Relaxed point defects in BC2N (R3m)

Each is one defect in a periodic cell, named by the atoms that it adds and removes. Nearby atoms may have rearranged, and its site needn't be the most stable one. Unless it was free, the lattice is the bulk crystal's, which may come from another functional.

One interstitial H atom (B32C64HN32, charge +1), loosely relaxed in r2SCAN+rVV10:
129
Lattice="-10.1198 0 0 -5.0599 -8.764 0 -5.0599 -2.9213 8.3792" pbc="T T T"
B -10.12 -8.767 0.016
B -11.384 -6.575 0.017
B -8.856 -6.575 0.019
B -6.326 -6.558 0.007
B -3.794 -6.56 0.009
B -12.651 -4.381 0.012
B -10.12 -4.383 0.017
B -7.589 -4.381 0.012
B -5.061 -4.38 0.01
B -8.843 -2.194 0.006
B -6.323 -2.194 0.011
B -3.798 -2.195 0.011
B -1.276 -2.192 0.004
B -7.588 -0.01 0.018
B -2.531 -0.01 0.018
H -10.133 -0.52 0.857
C -10.12 -8.769 1.64
C -13.913 -6.58 1.636
C -11.384 -6.577 1.641
C -8.854 -6.577 1.643
C -6.328 -6.579 1.634
C -12.649 -4.386 1.636
C -10.121 -4.386 1.641
C -7.59 -4.387 1.636
C -5.06 -4.386 1.634
C -11.381 -2.193 1.647
C -8.859 -2.193 1.649
C -6.325 -2.196 1.636
C -3.794 -2.195 1.637
C -12.654 -8.768 1.652
C -7.586 -8.768 1.652
C -15.18 -8.782 1.829
C -11.384 -9.5 2.138
C -8.857 -9.5 2.139
C -15.181 -7.292 2.142
C -12.648 -7.306 2.141
C -10.12 -7.307 2.138
C -7.591 -7.307 2.142
C -13.915 -5.115 2.132
C -11.386 -5.115 2.139
C -8.855 -5.115 2.138
C -6.324 -5.115 2.132
C -12.651 -2.926 2.136
C -10.121 -2.928 2.147
C -7.589 -2.926 2.135
C -5.06 -2.925 2.132
C -16.469 -9.511 2.214
C -13.891 -9.51 2.212
N -16.458 -9.507 3.703
N -13.902 -9.507 3.703
N -11.385 -9.497 3.661
N -8.855 -9.497 3.662
N -15.179 -7.311 3.667
N -12.652 -7.307 3.664
N -10.12 -7.307 3.662
N -7.589 -7.307 3.665
N -13.914 -5.12 3.654
N -11.384 -5.116 3.663
N -8.856 -5.116 3.662
N -6.325 -5.119 3.654
N -12.651 -2.926 3.659
N -10.119 -2.926 3.67
N -7.59 -2.925 3.658
N -5.06 -2.925 3.655
B -16.452 -8.033 4.218
B -13.907 -8.034 4.22
B -11.384 -8.033 4.203
B -8.857 -8.034 4.203
B -15.18 -5.845 4.193
B -12.648 -5.845 4.201
B -10.12 -5.846 4.204
B -7.592 -5.844 4.2
B -13.913 -3.657 4.186
B -11.386 -3.656 4.203
B -8.853 -3.657 4.203
B -6.328 -3.657 4.185
B -12.66 -1.47 4.214
B -10.12 -1.475 4.23
B -7.58 -1.469 4.213
B -5.06 -1.46 4.189
C -17.708 -10.23 5.828
C -15.179 -10.234 5.843
C -12.652 -10.23 5.828
C -10.121 -10.225 5.81
C -16.446 -8.036 5.836
C -13.915 -8.037 5.838
C -11.385 -8.038 5.828
C -8.854 -8.038 5.828
C -15.181 -5.858 5.814
C -12.649 -5.847 5.827
C -10.12 -5.847 5.829
C -7.59 -5.847 5.826
C -13.91 -3.659 5.806
C -11.384 -3.658 5.829
C -8.855 -3.659 5.829
C -6.33 -3.66 5.804
C -18.969 -10.955 6.288
C -16.446 -10.963 6.333
C -13.913 -10.964 6.333
C -17.711 -8.768 6.328
C -15.181 -8.769 6.334
C -12.648 -8.767 6.327
C -10.12 -8.766 6.319
C -16.447 -6.575 6.327
C -13.914 -6.575 6.326
C -11.385 -6.577 6.324
C -8.855 -6.576 6.324
C -15.18 -4.397 6.271
C -12.649 -4.387 6.319
C -10.12 -4.387 6.327
C -7.591 -4.387 6.319
C -6.331 -2.193 6.287
N -18.972 -10.95 7.831
N -11.387 -10.949 7.83
N -10.119 -8.766 7.847
N -11.385 -6.575 7.849
N -8.856 -6.576 7.849
N -15.178 -4.39 7.793
N -12.651 -4.383 7.849
N -7.59 -4.383 7.849
N -16.45 -10.96 7.859
N -13.909 -10.96 7.859
N -17.709 -8.767 7.852
N -15.179 -8.767 7.856
N -12.651 -8.767 7.851
N -16.443 -6.571 7.854
N -13.917 -6.571 7.853
N -10.12 -4.385 7.853
B -5.06 -2.893 8.105

One interstitial H atom (B72C144HN72, charge -1), relaxed in r2SCAN+rVV10:
289
Lattice="-10.1198 -7.3033 -4.1896 -1.265 -12.4157 4.1896 -3.7949 -2.191 12.5688" pbc="T T T"
B -10.119 -7.303 -4.172
C -10.12 -7.303 -2.548
C -8.854 -8.033 -2.052
C -7.589 -5.842 -2.054
C -10.118 -10.225 -2.048
N -10.122 -14.607 -0.531
N -8.858 -12.415 -0.53
N -10.118 -10.224 -0.527
N -7.591 -10.221 -0.53
N -8.854 -8.032 -0.529
N -6.326 -8.031 -0.531
N -7.589 -5.841 -0.53
N -5.06 -5.843 -0.529
N -3.799 -3.653 -0.517
B -10.119 -17.528 0.011
B -11.384 -15.338 0.011
B -8.856 -15.335 0.009
B -10.117 -13.146 0.012
B -7.576 -13.141 0.007
B -11.382 -10.955 0.013
B -8.852 -10.956 0.013
B -6.322 -10.969 0.006
B -10.118 -8.764 0.014
B -7.589 -8.765 0.011
B -5.062 -8.764 0.009
B -8.854 -6.572 0.012
B -6.324 -6.573 0.012
B -3.795 -6.573 0.012
B -5.061 -4.382 0.017
B -2.53 -4.382 0.018
B -1.261 -2.193 0.03
C -10.119 -17.528 1.638
C -11.383 -15.338 1.637
C -8.853 -15.337 1.637
C -10.118 -13.147 1.637
C -7.587 -13.147 1.638
C -11.381 -10.955 1.636
C -8.852 -10.957 1.638
C -6.323 -10.958 1.638
C -10.118 -8.765 1.637
C -7.589 -8.766 1.636
C -5.06 -8.767 1.635
C -8.855 -6.574 1.637
C -6.325 -6.575 1.637
C -3.795 -6.575 1.637
C -5.061 -4.384 1.641
C -2.53 -4.382 1.641
C -1.262 -2.193 1.647
C -11.383 -18.258 2.137
C -10.118 -16.067 2.135
C -7.587 -16.066 2.135
C -11.384 -13.877 2.135
C -8.852 -13.876 2.134
C -6.325 -13.873 2.145
C -10.117 -11.686 2.135
C -7.588 -11.687 2.135
C -5.063 -11.688 2.144
C -11.383 -9.494 2.136
C -8.854 -9.496 2.135
C -6.324 -9.498 2.133
C -3.794 -9.499 2.134
C -10.119 -7.304 2.136
C -7.589 -7.306 2.135
C -5.06 -7.307 2.135
C -2.53 -7.306 2.135
C -6.325 -5.114 2.137
C -3.794 -5.115 2.138
C -1.266 -5.113 2.137
C -2.529 -2.922 2.143
N -11.383 -18.257 3.661
N -10.119 -16.067 3.659
N -7.59 -16.067 3.661
N -11.382 -13.876 3.658
N -8.854 -13.875 3.661
N -6.328 -13.878 3.673
N -3.795 -13.876 3.707
N -10.117 -11.685 3.659
N -7.589 -11.686 3.661
N -5.059 -11.682 3.672
N -2.53 -11.681 3.672
N -11.381 -9.494 3.659
N -8.853 -9.495 3.658
N -6.325 -9.497 3.659
N -3.794 -9.496 3.66
N -1.264 -9.494 3.659
N -10.119 -7.303 3.658
N -7.59 -7.306 3.656
N -5.059 -7.307 3.656
N -2.529 -7.305 3.658
N -6.325 -5.115 3.658
N -3.794 -5.114 3.659
N -1.264 -5.113 3.66
N -2.528 -2.921 3.662
B -12.648 -18.986 4.203
B -11.384 -16.796 4.202
B -8.854 -16.796 4.202
B -12.651 -14.607 4.199
B -10.119 -14.605 4.201
B -7.59 -14.607 4.207
B -5.064 -14.609 4.221
B -11.384 -12.413 4.199
B -8.854 -12.415 4.201
B -6.325 -12.415 4.207
B -3.794 -12.41 4.22
B -10.121 -10.224 4.2
B -7.589 -10.226 4.201
B -5.059 -10.225 4.205
B -2.529 -10.224 4.205
B -11.386 -8.034 4.2
B -8.855 -8.035 4.2
B -6.325 -8.037 4.2
B -3.794 -8.036 4.2
B -7.59 -5.847 4.199
B -5.06 -5.848 4.2
B -2.529 -5.844 4.201
B -3.793 -3.651 4.202
C -12.649 -18.988 5.827
C -11.385 -16.797 5.826
C -8.856 -16.798 5.828
C -12.652 -14.605 5.825
C -10.121 -14.606 5.826
C -7.591 -14.607 5.831
C -5.062 -14.608 5.837
C -11.387 -12.414 5.825
C -8.856 -12.416 5.827
C -6.324 -12.416 5.831
C -3.794 -12.412 5.837
C -12.652 -10.225 5.827
C -10.12 -10.226 5.826
C -7.589 -10.225 5.827
C -5.06 -10.224 5.83
C -2.529 -10.224 5.83
C -11.386 -8.035 5.826
C -8.856 -8.037 5.824
C -6.325 -8.037 5.823
C -3.794 -8.036 5.825
C -7.591 -5.851 5.815
C -5.06 -5.851 5.817
C -2.528 -5.844 5.825
C -3.788 -3.649 5.817
C -12.649 -17.527 6.325
C -10.12 -17.529 6.325
C -11.387 -15.335 6.324
C -8.856 -15.337 6.327
C -6.326 -15.339 6.332
C -12.653 -13.144 6.324
C -10.122 -13.145 6.325
C -7.59 -13.145 6.328
C -5.059 -13.146 6.332
C -2.529 -13.146 6.332
C -11.387 -10.954 6.323
C -8.855 -10.955 6.325
C -6.325 -10.956 6.327
C -3.794 -10.954 6.331
C -12.651 -8.766 6.323
C -10.121 -8.766 6.323
C -7.59 -8.766 6.325
C -5.06 -8.765 6.326
C -2.529 -8.765 6.326
C -8.857 -6.577 6.322
C -6.325 -6.577 6.329
C -3.793 -6.577 6.323
C -5.046 -4.391 6.31
C -2.526 -4.381 6.323
N -12.65 -17.526 7.848
N -10.122 -17.528 7.846
N -11.388 -15.335 7.846
N -8.857 -15.336 7.848
N -12.652 -13.144 7.849
N -10.123 -13.143 7.846
N -7.591 -13.144 7.848
N -11.386 -10.953 7.849
N -8.856 -10.954 7.848
N -6.325 -10.954 7.85
N -12.65 -8.763 7.85
N -10.121 -8.766 7.847
N -7.591 -8.766 7.848
N -5.059 -8.766 7.849
N -2.528 -8.765 7.849
N -8.861 -6.582 7.845
N -6.325 -6.583 7.843
N -3.789 -6.581 7.845
N -5.007 -4.414 7.793
N -2.52 -4.382 7.845
N -6.326 -15.337 7.851
N -5.058 -13.143 7.851
N -2.527 -13.143 7.853
N -3.793 -10.952 7.852
B -13.915 -18.259 8.39
B -11.386 -18.258 8.389
B -12.652 -16.065 8.39
B -10.124 -16.065 8.389
B -7.592 -16.068 8.394
B -13.915 -13.875 8.395
B -11.389 -13.873 8.39
B -8.86 -13.873 8.39
B -6.323 -13.874 8.391
B -3.793 -13.875 8.393
B -12.65 -11.684 8.395
B -10.122 -11.683 8.39
B -7.59 -11.684 8.39
B -5.059 -11.682 8.392
B -11.385 -9.494 8.39
B -8.854 -9.493 8.39
B -6.325 -9.491 8.391
B -3.796 -9.491 8.392
B -10.119 -7.305 8.388
B -7.581 -7.295 8.386
B -5.07 -7.295 8.386
B -3.786 -5.117 8.375
B -6.326 -4.998 8.422
B -2.543 -2.916 8.385
C -13.916 -18.26 10.016
C -11.387 -18.26 10.013
C -12.653 -16.067 10.015
C -10.127 -16.065 10.005
C -7.591 -16.068 10.012
C -13.914 -13.877 10.019
C -11.387 -13.875 10.013
C -8.862 -13.872 10.006
C -6.319 -13.872 10.006
C -3.792 -13.875 10.013
C -12.649 -11.686 10.019
C -10.122 -11.684 10.015
C -7.59 -11.684 10.014
C -5.057 -11.683 10.016
C -11.385 -9.494 10.017
C -8.854 -9.493 10.016
C -6.325 -9.492 10.016
C -3.795 -9.493 10.017
C -10.119 -7.303 10.016
C -7.589 -7.302 10.017
C -5.061 -7.301 10.017
C -3.798 -5.111 10.016
C -6.325 -5.122 10.055
C -12.65 -18.99 10.513
C -13.916 -16.799 10.514
C -11.389 -16.798 10.512
C -8.87 -16.807 10.499
C -12.651 -14.606 10.516
C -10.123 -14.605 10.519
C -7.59 -14.589 10.498
C -5.057 -14.605 10.519
C -11.386 -12.415 10.516
C -8.857 -12.413 10.512
C -6.322 -12.412 10.512
C -3.793 -12.415 10.516
C -10.12 -10.223 10.514
C -7.589 -10.224 10.513
C -5.06 -10.223 10.514
C -8.854 -8.033 10.513
C -6.325 -8.032 10.514
C -3.797 -8.032 10.513
C -7.588 -5.845 10.524
C -5.063 -5.845 10.523
C -3.795 -3.648 10.523
N -12.652 -18.989 12.037
N -11.396 -16.798 12.035
N -8.909 -16.831 11.982
N -10.129 -14.601 12.031
N -5.052 -14.602 12.032
N -7.589 -14.541 11.981
N -8.86 -12.406 12.035
N -6.32 -12.405 12.035
N -3.793 -12.413 12.038
N -7.59 -10.222 12.037
N -5.058 -10.221 12.038
N -6.325 -8.033 12.04
N -3.796 -8.032 12.039
N -5.057 -5.843 12.051
N -3.792 -3.653 12.051
B -10.13 -17.533 12.565
B -8.742 -15.402 12.618
B -6.431 -15.397 12.615
B -5.062 -13.159 12.575
B -7.59 -13.135 12.564
B -6.322 -10.955 12.578
B -5.06 -8.763 12.58
H -7.592 -16.064 13.04
C -10.117 -17.527 14.206
C -8.863 -15.333 14.247
C -6.317 -15.333 14.245
C -7.59 -13.151 14.205
C -5.061 -13.148 14.206
C -6.325 -10.957 14.205
C -5.061 -8.765 14.206
C -6.321 -13.878 14.713
C -5.06 -11.688 14.702
C -7.59 -16.068 14.774

One interstitial H atom (B72C144HN72, atomic moments summing to 0.6 μB), relaxed in r2SCAN+rVV10:
289
Lattice="-10.1198 -7.3033 -4.1896 -1.265 -12.4157 4.1896 -3.7949 -2.191 12.5688" pbc="T T T"
B -10.119 -7.303 -4.175
C -10.118 -7.302 -2.551
C -10.118 -10.225 -2.051
C -8.854 -8.033 -2.053
C -7.59 -5.842 -2.054
N -10.121 -14.607 -0.531
N -8.855 -12.416 -0.53
N -10.119 -10.225 -0.529
N -7.59 -10.225 -0.53
N -8.854 -8.034 -0.53
N -6.326 -8.033 -0.531
N -7.59 -5.843 -0.531
N -5.06 -5.843 -0.53
N -3.797 -3.653 -0.524
B -10.12 -17.528 0.011
B -11.385 -15.337 0.011
B -8.857 -15.337 0.011
B -10.12 -13.147 0.012
B -7.591 -13.147 0.011
B -11.384 -10.955 0.012
B -8.854 -10.955 0.012
B -6.325 -10.955 0.011
B -10.119 -8.764 0.012
B -7.59 -8.764 0.011
B -5.061 -8.762 0.01
B -8.855 -6.573 0.011
B -6.326 -6.573 0.011
B -3.795 -6.573 0.011
B -5.061 -4.383 0.014
B -2.53 -4.383 0.015
B -1.261 -2.194 0.024
C -10.12 -17.528 1.637
C -11.385 -15.337 1.636
C -8.855 -15.337 1.636
C -10.12 -13.146 1.637
C -7.591 -13.145 1.638
C -11.384 -10.954 1.636
C -8.855 -10.955 1.637
C -6.326 -10.954 1.637
C -10.119 -8.764 1.637
C -7.59 -8.764 1.636
C -5.06 -8.764 1.636
C -8.855 -6.573 1.636
C -6.325 -6.573 1.635
C -3.795 -6.573 1.636
C -5.061 -4.382 1.637
C -2.529 -4.383 1.638
C -1.262 -2.191 1.643
C -11.384 -18.257 2.137
C -10.12 -16.067 2.136
C -7.59 -16.067 2.135
C -11.384 -13.876 2.135
C -8.855 -13.876 2.136
C -6.33 -13.876 2.143
C -10.119 -11.685 2.135
C -7.591 -11.684 2.136
C -5.063 -11.681 2.143
C -11.384 -9.494 2.135
C -8.854 -9.494 2.135
C -6.325 -9.494 2.135
C -3.795 -9.494 2.135
C -10.12 -7.303 2.135
C -7.59 -7.304 2.134
C -5.06 -7.304 2.134
C -2.53 -7.303 2.135
C -6.325 -5.113 2.135
C -3.795 -5.113 2.135
C -1.264 -5.113 2.137
C -2.529 -2.923 2.138
N -11.384 -18.259 3.66
N -10.12 -16.068 3.659
N -7.59 -16.068 3.66
N -11.384 -13.877 3.659
N -8.855 -13.877 3.659
N -6.326 -13.878 3.665
N -3.795 -13.877 3.69
N -10.119 -11.686 3.659
N -7.589 -11.686 3.66
N -5.059 -11.684 3.666
N -2.53 -11.684 3.665
N -11.384 -9.495 3.659
N -8.854 -9.495 3.659
N -6.325 -9.495 3.659
N -3.795 -9.495 3.66
N -1.265 -9.494 3.66
N -10.12 -7.304 3.659
N -7.59 -7.305 3.657
N -5.06 -7.305 3.657
N -2.53 -7.304 3.659
N -6.326 -5.114 3.657
N -3.795 -5.114 3.658
N -1.265 -5.113 3.66
N -2.529 -2.921 3.659
B -12.649 -18.989 4.202
B -11.385 -16.798 4.201
B -8.856 -16.798 4.201
B -12.649 -14.609 4.2
B -10.12 -14.607 4.201
B -7.591 -14.608 4.203
B -5.064 -14.609 4.214
B -11.383 -12.416 4.2
B -8.854 -12.416 4.201
B -6.326 -12.415 4.204
B -3.795 -12.411 4.214
B -12.649 -10.225 4.2
B -10.119 -10.225 4.201
B -7.59 -10.225 4.201
B -5.06 -10.224 4.203
B -2.53 -10.224 4.203
B -11.384 -8.034 4.201
B -8.855 -8.035 4.2
B -6.325 -8.035 4.2
B -3.795 -8.034 4.2
B -7.591 -5.845 4.197
B -5.06 -5.845 4.197
B -2.53 -5.843 4.201
B -3.793 -3.652 4.198
C -12.649 -18.988 5.826
C -11.385 -16.797 5.825
C -8.855 -16.798 5.825
C -12.65 -14.606 5.825
C -10.12 -14.606 5.825
C -7.591 -14.607 5.827
C -5.061 -14.607 5.832
C -11.385 -12.415 5.826
C -8.855 -12.415 5.826
C -6.326 -12.414 5.828
C -3.794 -12.413 5.832
C -12.648 -10.224 5.827
C -10.12 -10.224 5.826
C -7.59 -10.224 5.826
C -5.059 -10.223 5.828
C -2.53 -10.223 5.828
C -11.384 -8.033 5.826
C -8.855 -8.034 5.825
C -6.325 -8.033 5.825
C -3.794 -8.034 5.826
C -7.591 -5.846 5.818
C -5.059 -5.846 5.818
C -2.529 -5.843 5.825
C -3.791 -3.651 5.819
C -12.65 -17.528 6.325
C -10.12 -17.528 6.324
C -11.385 -15.337 6.324
C -8.856 -15.337 6.324
C -6.326 -15.337 6.327
C -12.65 -13.146 6.325
C -10.12 -13.146 6.324
C -7.59 -13.146 6.325
C -5.061 -13.144 6.327
C -2.528 -13.145 6.328
C -11.384 -10.955 6.325
C -8.855 -10.955 6.325
C -6.325 -10.953 6.326
C -3.794 -10.953 6.328
C -12.649 -8.763 6.326
C -10.12 -8.764 6.325
C -7.589 -8.764 6.324
C -5.06 -8.763 6.326
C -2.53 -8.764 6.326
C -8.856 -6.574 6.323
C -6.325 -6.573 6.321
C -3.794 -6.574 6.323
C -5.053 -4.385 6.311
C -2.528 -4.382 6.323
N -12.65 -17.528 7.848
N -10.121 -17.529 7.846
N -11.386 -15.337 7.847
N -8.856 -15.337 7.847
N -6.325 -15.337 7.848
N -12.65 -13.146 7.849
N -10.121 -13.146 7.847
N -7.59 -13.145 7.847
N -5.059 -13.146 7.848
N -2.529 -13.146 7.85
N -11.385 -10.956 7.849
N -8.855 -10.955 7.848
N -6.325 -10.955 7.849
N -12.65 -8.765 7.85
N -10.121 -8.766 7.848
N -7.59 -8.765 7.848
N -5.059 -8.765 7.849
N -2.529 -8.765 7.849
N -8.858 -6.577 7.847
N -6.325 -6.579 7.845
N -3.792 -6.577 7.847
N -5.036 -4.396 7.818
N -2.525 -4.383 7.847
N -3.794 -10.955 7.85
B -13.914 -18.258 8.39
B -11.385 -18.259 8.389
B -12.65 -16.068 8.39
B -10.122 -16.067 8.387
B -7.59 -16.068 8.387
B -13.913 -13.877 8.393
B -11.386 -13.877 8.389
B -8.857 -13.875 8.386
B -6.324 -13.875 8.387
B -3.794 -13.876 8.391
B -12.649 -11.687 8.393
B -10.12 -11.686 8.39
B -7.59 -11.685 8.39
B -5.06 -11.685 8.391
B -11.385 -9.495 8.391
B -8.855 -9.495 8.39
B -6.325 -9.494 8.391
B -3.795 -9.495 8.391
B -10.121 -7.306 8.39
B -7.59 -7.305 8.39
B -5.06 -7.304 8.39
B -6.325 -5.107 8.387
B -3.787 -5.117 8.385
C -13.915 -18.258 10.016
C -11.386 -18.258 10.014
C -12.651 -16.067 10.015
C -10.123 -16.066 10.008
C -7.59 -16.067 10.008
C -13.913 -13.876 10.017
C -11.385 -13.876 10.014
C -8.857 -13.873 10.007
C -6.322 -13.873 10.008
C -3.794 -13.876 10.015
C -12.648 -11.685 10.017
C -10.12 -11.684 10.015
C -7.59 -11.684 10.015
C -5.059 -11.684 10.015
C -11.385 -9.494 10.016
C -8.855 -9.494 10.016
C -6.325 -9.494 10.016
C -3.795 -9.493 10.016
C -10.12 -7.303 10.015
C -7.59 -7.304 10.017
C -5.059 -7.304 10.017
C -6.325 -5.124 10.04
C -3.795 -5.112 10.016
C -12.65 -18.988 10.514
C -13.915 -16.797 10.514
C -11.387 -16.798 10.512
C -8.861 -16.801 10.5
C -12.649 -14.606 10.515
C -10.12 -14.606 10.51
C -7.59 -14.598 10.5
C -5.06 -14.606 10.511
C -11.384 -12.416 10.515
C -8.856 -12.414 10.512
C -6.324 -12.414 10.513
C -3.794 -12.415 10.514
C -10.12 -10.224 10.514
C -7.59 -10.224 10.514
C -5.059 -10.224 10.514
C -8.855 -8.034 10.515
C -6.325 -8.034 10.515
C -3.795 -8.034 10.515
C -7.592 -5.847 10.522
C -5.058 -5.847 10.522
C -3.789 -3.651 10.522
N -12.651 -18.99 12.038
N -11.389 -16.799 12.037
N -8.879 -16.812 12.007
N -10.125 -14.604 12.035
N -7.59 -14.579 12.007
N -5.055 -14.604 12.035
N -8.857 -12.412 12.037
N -6.323 -12.411 12.037
N -3.794 -12.415 12.038
N -7.59 -10.224 12.038
N -5.059 -10.224 12.038
N -6.325 -8.034 12.039
N -3.795 -8.033 12.039
N -5.058 -5.843 12.045
N -3.793 -3.653 12.045
B -10.128 -17.533 12.574
B -8.85 -15.34 12.576
B -6.33 -15.34 12.576
B -7.59 -13.137 12.574
B -5.06 -13.145 12.579
B -6.324 -10.953 12.58
B -5.06 -8.764 12.58
H -7.592 -16.061 13.118
C -10.119 -17.528 14.206
C -8.866 -15.33 14.23
C -6.313 -15.33 14.23
C -7.59 -13.146 14.205
C -5.059 -13.144 14.206
C -6.325 -10.954 14.205
C -5.06 -8.764 14.205
C -6.322 -13.872 14.711
C -5.06 -11.684 14.705
C -7.59 -16.067 14.755
